Relaxed crystal structures

Be2SiP3 (Imm2), relaxed in r2SCAN:
{"group": "Imm2", "cell": {"a": 3.385, "b": 10.87, "c": 5.278}, "sites": [["Si", "2a", 0, 0, 0], ["Be", "4d", 0, 0.3328, 0.0026], ["P", "2b", 0, 0.5, 0.223], ["P", "4d", 0, 0.1715, 0.2342]]}

TiBeP (P4/nmm), relaxed in r2SCAN:
{"group": "P4/nmm", "origin": 2, "cell": {"a": 3.402, "c": 6.268}, "sites": [["Be", "2a", 0.75, 0.25, 0], ["Ti", "2c", 0.25, 0.25, 0.6586], ["P", "2c", 0.25, 0.25, 0.2586]]}

TiMoP2 (P-6m2), relaxed in r2SCAN:
{"group": "P-6m2", "cell": {"a": 3.223, "c": 6.573}, "sites": [["Ti", "1a", 0, 0, 0], ["Mo", "1b", 0, 0, 0.5], ["P", "2h", "1/3", "2/3", 0.2575]]}

Ni2Be4P (P4/mmm), relaxed in r2SCAN:
{"group": "P4/mmm", "cell": {"a": 3.524, "c": 5.663}, "sites": [["Ni", "1a", 0, 0, 0], ["Ni", "1c", 0.5, 0.5, 0], ["Be", "4i", 0, 0.5, 0.2458], ["P", "1d", 0.5, 0.5, 0.5]]}

VMoP2 (P-6m2), relaxed in PBEsol:
{"group": "P-6m2", "cell": {"a": 3.15, "c": 6.295}, "sites": [["V", "1a", 0, 0, 0], ["Mo", "1b", 0, 0, 0.5], ["P", "2h", "1/3", "2/3", 0.242]]}

V3MoP4 (P-6m2), relaxed in r2SCAN:
{"group": "P-6m2", "cell": {"a": 3.161, "c": 12.543}, "sites": [["Mo", "1a", 0, 0, 0], ["V", "1b", 0, 0, 0.5], ["V", "2g", 0, 0, 0.2522], ["P", "2h", "1/3", "2/3", 0.1301], ["P", "2h", "1/3", "2/3", 0.3762]]}

MoCoP2 (P63/mmc), relaxed in PBEsol:
{"group": "P6_3/mmc", "cell": {"a": 3.272, "c": 11.046}, "sites": [["Co", "2a", 0, 0, 0], ["Mo", "2b", 0, 0, 0.25], ["P", "4f", "1/3", "2/3", 0.1081]]}

V3CrP4 (P-6m2), relaxed in r2SCAN:
{"group": "P-6m2", "cell": {"a": 3.118, "c": 12.389}, "sites": [["Cr", "1a", 0, 0, 0], ["V", "1b", 0, 0, 0.5], ["V", "2g", 0, 0, 0.2461], ["P", "2h", "1/3", "2/3", 0.1211], ["P", "2h", "1/3", "2/3", 0.3733]]}

V3MoP4 (P63/mmc), relaxed in r2SCAN:
{"group": "P6_3/mmc", "cell": {"a": 3.26, "c": 24.523}, "sites": [["Mo", "2b", 0, 0, 0.25], ["V", "2a", 0, 0, 0], ["V", "4e", 0, 0, 0.1233], ["P", "4f", "1/3", "2/3", 0.0622], ["P", "4f", "1/3", "2/3", 0.6863]]}

V3MoP4 (P-6m2), relaxed in r2SCAN:
{"group": "P-6m2", "cell": {"a": 3.201, "c": 12.418}, "sites": [["Mo", "1a", 0, 0, 0], ["V", "1b", 0, 0, 0.5], ["V", "2g", 0, 0, 0.2528], ["P", "2h", "1/3", "2/3", 0.129], ["P", "2i", "2/3", "1/3", 0.3777]]}

V3MoP4 (P-6m2), relaxed in r2SCAN:
{"group": "P-6m2", "cell": {"a": 6.316, "c": 3.137}, "sites": [["Mo", "1a", 0, 0, 0], ["V", "3j", 0.5008, 0.4992, 0], ["P", "3k", 0.1713, 0.8287, 0.5], ["P", "1f", "2/3", "1/3", 0.5]]}
